Relaxed surfaces of Co4Ni3 (R3)

Miller indices refer to the conventional cell with roughly a = 6.5 Å, c = 6.0 Å. A slab's termination, or an adsorbate's site, needn't be the most stable one. Unless it was free, the lattice is the bulk crystal's, which may come from another functional.

A (3-1-21) slab (24 Co and 18 Ni atoms, net moment 57.3 μB), relaxed in r2SCAN+rVV10 with the first 14 atoms held:
42
Lattice="4.26 0 0 2.1036 8.593 0 0 0 24.0726" pbc="T T F"
Ni 0.704 1.222 11.035
Co 2.831 2.448 11.032
Co 4.953 3.678 11.033
Co 2.823 4.907 11.032
Ni 4.952 6.134 11.029
Ni 2.812 7.364 11.031
Co 4.941 8.589 11.028
Co 3.542 1.22 13.041
Ni 1.411 2.447 13.038
Ni 3.531 3.677 13.04
Co 1.399 4.901 13.037
Ni 3.527 6.128 13.044
Co 5.654 7.354 13.041
Co 3.515 8.584 13.042
Co 1.416 2.439 7.049
Ni 1.405 4.905 7.025
Ni 3.524 6.126 7.027
Ni 3.53 8.574 7.041
Co 3.545 1.224 7.06
Co 3.545 3.693 7.071
Co 5.653 7.353 7.08
Ni 2.122 1.224 9.018
Ni 4.247 2.459 9.028
Co 2.119 3.67 8.987
Ni 4.249 4.905 9.027
Co 2.122 6.128 9.005
Co 4.225 7.359 9
Co 6.359 8.591 9.012
Ni 4.245 2.444 15.043
Ni 4.23 7.352 15.043
Co 2.117 1.215 15.077
Co 2.112 3.676 15.067
Co 4.232 4.898 15.076
Co 2.096 6.127 15.076
Ni 6.354 8.581 15.05
Co 0.672 1.215 17.012
Co 2.823 2.466 17.011
Ni 4.953 3.661 17.035
Co 4.956 6.109 17.014
Ni 2.826 7.361 17.015
Co 4.943 8.568 17.011
Ni 2.813 4.901 17.052

A (0001) slab (24 Co and 18 Ni atoms, net moment 57.8 μB), relaxed in r2SCAN+rVV10 with the first 14 atoms held:
42
Lattice="6.513 0 0 3.2565 5.6405 0 0 0 24.0325" pbc="T T F"
Co 5.114 0.269 11.014
Co 0.932 1.077 11.014
Co 3.257 1.88 11.017
Ni 5.581 2.682 11.016
Ni 7.913 3.492 11.016
Co 3.723 4.295 11.014
Ni 6.046 5.107 11.016
Co 0 0 13.019
Ni 2.324 0.802 13.018
Ni 4.656 1.612 13.018
Co 6.98 2.415 13.016
Ni 2.789 3.226 13.018
Co 5.114 4.029 13.016
Co 7.445 4.837 13.016
Ni 2.342 0.806 7.02
Ni 4.644 1.625 7.02
Co 6.988 2.406 7.042
Ni 2.784 3.209 7.02
Co 5.102 4.026 7.042
Co 7.449 4.849 7.042
Co 0 0 7.088
Co 3.727 0.537 8.994
Ni 6.04 1.35 9.014
Co 1.858 2.145 8.994
Co 4.185 2.959 8.994
Co 6.513 3.76 8.977
Ni 8.837 4.556 9.014
Ni 4.662 5.375 9.014
Co 3.722 0.533 15.037
Ni 6.04 1.358 15.024
Co 1.857 2.151 15.037
Co 4.191 2.957 15.037
Ni 8.83 4.552 15.024
Ni 4.669 5.371 15.024
Co 6.513 3.76 15.053
Co 5.108 0.265 16.967
Co 0.932 1.085 16.967
Co 3.257 1.88 16.966
Ni 5.598 2.693 17.015
Ni 7.895 3.502 17.015
Co 3.73 4.291 16.967
Ni 6.046 5.086 17.015

A (11-20) slab (16 Co and 12 Ni atoms, net moment 38.9 μB), relaxed in r2SCAN+rVV10 with the first 10 atoms held:
28
Lattice="4.26 0 0 -1.4376 5.3014 0 0 0 26.5786" pbc="T T F"
Ni -0.01 2.275 11.191
Ni 2.13 1.135 11.656
Co 0.001 0.001 12.123
Co 0.693 4.165 12.59
Co 2.831 3.027 13.056
Ni 0.704 1.894 13.523
Co 2.837 0.756 13.981
Ni -0.729 4.925 14.448
Ni 1.411 3.786 14.913
Co -0.718 2.652 15.38
Ni 0.686 1.871 7.119
Co 2.834 0.791 7.578
Ni -0.74 4.91 7.934
Ni 1.395 3.795 8.397
Co 3.512 2.686 8.827
Co 1.393 1.504 9.328
Co 3.554 0.371 9.793
Ni -0.005 4.537 10.274
Co 2.123 3.411 10.724
Co 1.401 1.516 15.859
Co 3.536 0.389 16.314
Ni -0.026 4.549 16.761
Co 2.113 3.39 17.24
Ni -0.002 2.265 17.763
Ni 2.126 1.126 18.213
Co 4.246 0.01 18.592
Co 0.646 4.156 19.029
Co 2.78 3.089 19.442

A (41-50) slab (36 Co and 27 Ni atoms, net moment 87.8 μB), relaxed in r2SCAN+rVV10 with the first 21 atoms held:
63
Lattice="6.0059 0 0 2.002 9.9488 0 0 0 23.8735" pbc="T T F"
Co 6.004 0.002 10.704
Co 2.001 1.418 10.706
Co 4.005 2.843 10.706
Ni 6.007 4.268 10.707
Ni 2.003 5.682 10.709
Co 4.003 7.108 10.709
Ni 6.007 8.526 10.703
Ni 4.005 0.714 11.938
Ni 6.007 2.129 11.94
Co 2.001 3.554 11.94
Ni 4.005 4.973 11.933
Co 6.004 6.397 11.935
Co 2.001 7.814 11.937
Co 4.005 9.238 11.937
Co 6.004 0.001 13.171
Ni 2.003 1.42 13.164
Co 4.003 2.844 13.166
Co 6.004 4.261 13.168
Co 2.003 5.685 13.168
Ni 4.005 7.11 13.169
Ni 6.007 8.525 13.171
Co 5.999 2.126 7.134
Ni 3.989 4.988 7.084
Ni 5.966 6.391 7.074
Co 1.979 7.838 7.112
Ni 4.038 9.22 7.081
Co 4.045 0.661 7.155
Co 1.97 3.569 7.157
Ni 2.018 1.42 8.186
Ni 4.006 2.839 8.195
Co 5.979 4.286 8.183
Ni 1.979 5.704 8.201
Co 3.981 7.104 8.199
Co 6.006 8.497 8.224
Co 2.049 9.93 8.196
Co 4.01 0.717 9.483
Ni 6.012 2.132 9.481
Co 2.008 3.554 9.482
Co 3.988 4.972 9.469
Co 5.999 6.393 9.492
Ni 1.999 7.819 9.496
Ni 4.007 9.243 9.485
Co 4 0.719 14.403
Co 6.001 2.123 14.405
Ni 1.991 3.549 14.396
Ni 3.995 4.963 14.384
Co 6.011 6.39 14.393
Ni 2.01 7.808 14.377
Co 4.003 9.243 14.384
Ni 2.004 1.405 15.685
Co 3.971 2.862 15.713
Ni 5.974 4.291 15.669
Co 1.988 5.683 15.68
Co 3.992 7.086 15.656
Co 6.035 8.518 15.664
Ni 2.011 9.933 15.68
Co 5.969 2.125 16.718
Co 4.048 9.177 16.718
Ni 4.009 0.691 16.78
Co 1.961 3.564 16.762
Co 3.989 4.995 16.755
Ni 6 6.422 16.799
Ni 2.01 7.809 16.796
